Relaxed structures: Pm-3m K3AuO(110) on F-43m InP(110)

2 cells of K3AuO(110) on 3 of InP(110), with [1-10] along [1-1-2]; the film is strained by −1.7% and −1.7% in the plane and +1.4% along its normal. The learned potential PET-MAD placed the film on the substrate, for up to three pairs of terminations. DFT then relaxed up to 6 Å on each side of the interface, with the rest of the substrate held and the rest of the film rigid, and the same atoms of each slab alone.

The interface (12 Au, 33 In, 36 K, 12 O and 33 P atoms), relaxed in r2SCAN+rVV10:
126
Lattice="4.162 5.886 0 -8.3241 5.886 0 0 0 60.48" pbc="T T F"
P -2.083 4.235 7.679
P 2.079 4.235 7.679
P -2.083 10.121 7.679
In -4.165 5.468 8.34
In -0.003 5.468 8.34
In -4.165 11.354 8.34
In -2.078 2.93 9.9
In -6.24 8.816 9.9
In -2.078 8.816 9.9
P 0.002 1.466 10
P -4.16 7.352 10
P 0.002 7.352 10
P -2.08 4.383 12.034
P 2.082 4.383 12.034
P -2.08 10.269 12.034
In -4.16 5.865 12.094
In 0.002 5.865 12.094
In -4.16 11.752 12.094
P 0 1.472 14.14
In -2.081 2.943 14.14
In 2.081 2.943 14.14
P -4.162 7.357 14.14
P 0 7.357 14.14
In -2.081 8.829 14.14
In 0 0 16.221
P -6.243 4.414 16.221
P -2.081 4.415 16.221
P 2.081 4.415 16.221
In -4.162 5.886 16.221
In 0 5.886 16.221
P 0 1.472 18.302
In -2.081 2.943 18.302
In 2.081 2.943 18.302
P -4.162 7.357 18.302
P 0 7.357 18.302
In -2.081 8.829 18.302
In 0 0 20.383
P -6.243 4.414 20.383
P -2.081 4.415 20.383
P 2.081 4.415 20.383
In -4.162 5.886 20.383
In 0 5.886 20.383
P 0 1.472 22.464
In -2.081 2.943 22.464
In 2.081 2.943 22.464
P -4.162 7.357 22.464
P 0 7.357 22.464
In -2.081 8.829 22.464
In -4.176 5.876 24.535
In -0.004 5.864 24.514
In -4.166 11.749 24.524
P -2.089 4.396 24.556
P 2.074 4.381 24.583
P -2.091 10.269 24.577
P 0.006 1.446 26.628
P -4.178 7.35 26.641
P -0.005 7.389 26.57
In -2.061 2.945 26.671
In 2.069 2.956 26.734
In -2.097 8.852 26.731
In -4.197 5.442 28.298
In -0.02 5.58 28.292
In -4.169 11.372 28.348
P -2.083 4.237 28.86
P 2.033 4.276 28.944
P -2.109 10.09 28.99
K -4.894 7.996 31.184
K -0.811 4.656 31.701
K -1.389 8.496 32.157
K 2.708 5.504 32.322
O -3.805 9.512 32.743
O 0.336 6.575 32.756
Au -3.676 5.411 33.029
Au 0.644 2.258 33.136
K -2.646 2.341 34.414
K -6.785 5.209 34.435
K -4.664 8.234 34.766
K -0.525 5.431 34.88
K 0.395 2.207 36.468
O -1.681 3.701 36.466
K -3.78 5.145 36.457
O -5.844 6.624 36.496
Au 2.501 5.199 36.619
Au -1.661 8.156 36.655
K -2.725 2.224 38.347
K -6.887 5.168 38.347
K -0.644 5.168 38.347
K -4.806 8.111 38.347
Au 0.397 2.224 40.207
Au -3.765 5.168 40.207
K 2.478 5.168 40.207
O 0.397 6.639 40.207
K -1.684 8.111 40.207
O -3.765 9.582 40.207
K -2.725 2.224 42.066
K -6.887 5.168 42.066
K -0.644 5.168 42.066
K -4.806 8.111 42.066
K 0.397 2.224 43.925
O -1.684 3.696 43.925
K -3.765 5.168 43.925
Au 2.478 5.168 43.925
O -5.846 6.639 43.925
Au -1.684 8.111 43.925
K -2.725 2.224 45.785
K -6.887 5.168 45.785
K -0.644 5.168 45.785
K -4.806 8.111 45.785
Au 0.397 2.224 47.644
Au -3.765 5.168 47.644
K 2.478 5.168 47.644
O 0.397 6.639 47.644
K -1.684 8.111 47.644
O -3.765 9.582 47.644
K -2.618 2.377 49.297
K -6.78 5.32 49.297
K -0.583 5.259 49.646
K -4.745 8.202 49.646
Au 2.602 5.36 51.095
Au -1.56 8.303 51.095
O -1.744 3.61 51.395
O -5.906 6.553 51.395
K 0.628 2.549 51.497
K -3.534 5.492 51.497
K 1.262 7.868 52.771
K -2.9 10.811 52.771

The strained slab of Pm-3m K3AuO(110) alone (12 Au, 36 K and 12 O atoms), relaxed in r2SCAN+rVV10:
60
Lattice="4.162 5.886 0 -8.3241 5.886 0 0 0 34.56" pbc="T T F"
K -0.855 4.909 6.622
K -5.011 7.85 6.62
K 2.698 5.511 7.812
K -1.458 8.461 7.815
O 0.308 6.546 7.946
O -3.852 9.489 7.945
Au 0.526 2.441 8.288
Au -3.638 5.382 8.293
K -2.673 2.319 9.678
K -6.837 5.27 9.673
K -0.545 5.346 10.049
K -4.702 8.286 10.048
K 0.382 2.227 11.736
O -1.707 3.688 11.674
K -3.783 5.166 11.74
Au 2.503 5.231 11.745
O -5.869 6.632 11.674
Au -1.659 8.173 11.748
K -2.736 2.227 13.548
K -6.898 5.17 13.548
K -0.655 5.17 13.548
K -4.817 8.113 13.548
Au 0.385 2.227 15.407
Au -3.777 5.17 15.407
K 2.466 5.17 15.407
O 0.385 6.641 15.407
K -1.696 8.113 15.407
O -3.777 9.584 15.407
K -2.736 2.227 17.266
K -6.898 5.17 17.266
K -0.655 5.17 17.266
K -4.817 8.113 17.266
K 0.385 2.227 19.126
O -1.696 3.698 19.126
K -3.777 5.17 19.126
Au 2.466 5.17 19.126
O -5.858 6.641 19.126
Au -1.696 8.113 19.126
K -2.736 2.227 20.985
K -6.898 5.17 20.985
K -0.655 5.17 20.985
K -4.817 8.113 20.985
Au 0.385 2.227 22.844
Au -3.777 5.17 22.844
K 2.466 5.17 22.844
O 0.385 6.641 22.844
K -1.696 8.113 22.844
O -3.777 9.584 22.844
K -2.629 2.379 24.498
K -6.791 5.322 24.498
K -0.595 5.261 24.847
K -4.757 8.204 24.847
Au 2.591 5.362 26.295
Au -1.571 8.305 26.295
O -1.756 3.612 26.595
O -5.918 6.555 26.595
K 0.616 2.551 26.698
K -3.546 5.494 26.698
K 1.25 7.87 27.971
K -2.912 10.813 27.971
